Relaxed structures from a DFT study of NH adsorbed on Si-terminated CoSi2(111)

They can include metastable forms and reference structures, such as a clean host or a free molecule. Learned potentials proposed many of the starting structures, and made any amorphous part.

A slab (Co36HNSi72), relaxed in rev-vdW-DF2 with the first 54 atoms held:
110
Lattice="11.3475 0 0 -5.6737 9.8272 0 0 0 25" pbc="T T F"
Si 0 2.184 6
Si 3.783 2.184 6
Si 7.565 2.184 6
Si -1.891 5.46 6
Si 1.891 5.46 6
Si 5.674 5.46 6
Si -3.782 8.735 6
Si 0 8.735 6
Si 3.783 8.735 6
Co 1.891 1.092 6.772
Co 5.674 1.092 6.772
Co 9.456 1.092 6.772
Co 0 4.368 6.772
Co 3.783 4.368 6.772
Co 7.565 4.368 6.772
Co -1.891 7.643 6.772
Co 1.891 7.643 6.772
Co 5.674 7.643 6.772
Si 0 0 7.544
Si 3.783 0 7.544
Si 7.565 0 7.544
Si -1.891 3.276 7.544
Si 1.891 3.276 7.544
Si 5.674 3.276 7.544
Si -3.783 6.552 7.544
Si 0 6.552 7.544
Si 3.783 6.552 7.544
Si 1.891 1.092 9.088
Si 5.674 1.092 9.088
Si 9.456 1.092 9.088
Si 0 4.368 9.088
Si 3.783 4.368 9.088
Si 7.565 4.368 9.088
Si -1.891 7.643 9.088
Si 1.891 7.643 9.088
Si 5.674 7.643 9.088
Co 0 0 9.861
Co 3.783 0 9.861
Co 7.565 0 9.861
Co -1.891 3.276 9.861
Co 1.891 3.276 9.861
Co 5.674 3.276 9.861
Co -3.783 6.552 9.861
Co 0 6.552 9.861
Co 3.783 6.552 9.861
Si 0 2.184 10.633
Si 3.783 2.184 10.633
Si 7.565 2.184 10.633
Si -1.891 5.46 10.633
Si 1.891 5.46 10.633
Si 5.674 5.46 10.633
Si -3.782 8.735 10.633
Si 0 8.735 10.633
Si 3.783 8.735 10.633
Si -1.866 3.254 12.189
Si 1.922 3.259 12.189
Si 5.702 3.273 12.195
Si -3.755 6.537 12.18
Si 0.031 6.539 12.188
Si 3.82 6.538 12.194
Si -5.645 9.801 12.193
Si -1.873 9.806 12.195
Si 1.927 9.805 12.193
Co 0.027 2.164 12.93
Co 3.807 2.171 12.939
Co 7.588 2.163 12.932
Co -1.865 5.445 12.927
Co 1.921 5.445 12.928
Co 0.027 8.723 12.937
Co 3.816 8.715 12.948
Co 5.706 5.465 12.961
Co -3.769 8.707 12.958
Si 1.913 1.074 13.71
Si 5.693 1.079 13.711
Si 9.479 1.076 13.712
Si 0.028 4.351 13.692
Si 3.811 4.361 13.709
Si 7.591 4.357 13.697
Si -1.87 7.622 13.703
Si 1.916 7.628 13.713
Si 5.686 7.636 13.791
Si 0.019 2.172 15.24
Si 7.583 2.175 15.244
Si -1.83 5.421 15.224
Si 1.905 5.443 15.234
Si 0.014 8.718 15.248
Si 3.798 2.173 15.26
Si 5.721 5.476 15.274
Si -3.768 8.698 15.259
Si 3.818 8.712 15.269
Co 1.911 1.057 16.014
Co 5.693 1.077 16.016
Co 9.46 1.08 16.017
Co 0.038 4.341 15.997
Co 3.819 4.366 16.008
Co 7.598 4.367 15.992
Co -1.885 7.604 16.002
Co 1.906 7.64 16.017
Co 5.666 7.661 16.206
Si -0.005 0.078 16.694
Si -1.872 3.264 16.681
Si 1.921 3.256 16.695
Si 5.699 3.261 16.67
Si 0.019 6.534 16.68
Si 3.708 6.504 16.696
Si -1.864 9.808 16.674
Si 1.891 9.825 16.693
Si -3.659 6.459 16.847
N 6.491 7.104 17.871
H 6.665 7.778 18.619

A slab (Co36HNSi72), relaxed in rev-vdW-DF2 with the first 54 atoms held:
110
Lattice="11.3475 0 0 -5.6737 9.8272 0 0 0 25" pbc="T T F"
Si 0 2.184 6
Si 3.783 2.184 6
Si 7.565 2.184 6
Si -1.891 5.46 6
Si 1.891 5.46 6
Si 5.674 5.46 6
Si -3.782 8.735 6
Si 0 8.735 6
Si 3.783 8.735 6
Co 1.891 1.092 6.772
Co 5.674 1.092 6.772
Co 9.456 1.092 6.772
Co 0 4.368 6.772
Co 3.783 4.368 6.772
Co 7.565 4.368 6.772
Co -1.891 7.643 6.772
Co 1.891 7.643 6.772
Co 5.674 7.643 6.772
Si 0 0 7.544
Si 3.783 0 7.544
Si 7.565 0 7.544
Si -1.891 3.276 7.544
Si 1.891 3.276 7.544
Si 5.674 3.276 7.544
Si -3.783 6.552 7.544
Si 0 6.552 7.544
Si 3.783 6.552 7.544
Si 1.891 1.092 9.088
Si 5.674 1.092 9.088
Si 9.456 1.092 9.088
Si 0 4.368 9.088
Si 3.783 4.368 9.088
Si 7.565 4.368 9.088
Si -1.891 7.643 9.088
Si 1.891 7.643 9.088
Si 5.674 7.643 9.088
Co 0 0 9.861
Co 3.783 0 9.861
Co 7.565 0 9.861
Co -1.891 3.276 9.861
Co 1.891 3.276 9.861
Co 5.674 3.276 9.861
Co -3.783 6.552 9.861
Co 0 6.552 9.861
Co 3.783 6.552 9.861
Si 0 2.184 10.633
Si 3.783 2.184 10.633
Si 7.565 2.184 10.633
Si -1.891 5.46 10.633
Si 1.891 5.46 10.633
Si 5.674 5.46 10.633
Si -3.782 8.735 10.633
Si 0 8.735 10.633
Si 3.783 8.735 10.633
Si -1.864 3.261 12.185
Si 1.932 3.264 12.185
Si 5.708 3.257 12.194
Si 0.031 6.529 12.194
Si 3.842 6.527 12.2
Si 7.571 6.528 12.199
Si -5.639 9.813 12.188
Si -1.863 9.814 12.192
Si 1.93 9.811 12.19
Co 0.03 2.173 12.92
Co 3.81 2.176 12.939
Co 7.598 2.174 12.939
Co -1.89 5.444 12.928
Co 1.947 5.448 12.925
Co -3.761 8.719 12.937
Co 0.028 8.722 12.932
Co 3.823 8.719 12.937
Co 5.704 5.412 13
Si 1.913 1.079 13.704
Si 5.697 1.086 13.709
Si 9.486 1.079 13.707
Si 0.026 4.373 13.671
Si -1.875 7.628 13.702
Si 1.924 7.632 13.702
Si 5.699 7.619 13.725
Si 3.793 4.339 13.78
Si 7.603 4.336 13.783
Si 3.824 2.147 15.248
Si 7.579 2.145 15.244
Si 0.028 2.192 15.191
Si -1.877 5.449 15.239
Si 1.937 5.451 15.239
Si 0.031 8.747 15.24
Si 5.704 5.362 15.334
Si -3.768 8.729 15.255
Si 3.831 8.731 15.256
Co 0.03 4.476 15.941
Co 1.899 1.098 16.011
Co 5.704 1.078 16.018
Co 9.502 1.1 16.013
Co -1.887 7.636 16.003
Co 1.946 7.64 16.004
Co 5.705 7.58 16.026
Co 3.716 4.286 16.139
Co 7.695 4.28 16.144
Si 0.028 6.652 16.605
Si -3.752 6.524 16.71
Si 3.799 6.527 16.703
Si -5.65 9.788 16.684
Si -1.889 9.812 16.694
Si 1.934 9.813 16.695
Si 5.695 3.254 16.763
Si -1.633 3.168 16.945
Si 1.687 3.167 16.939
N 0.024 3.594 17.738
H 0.026 4.227 18.545
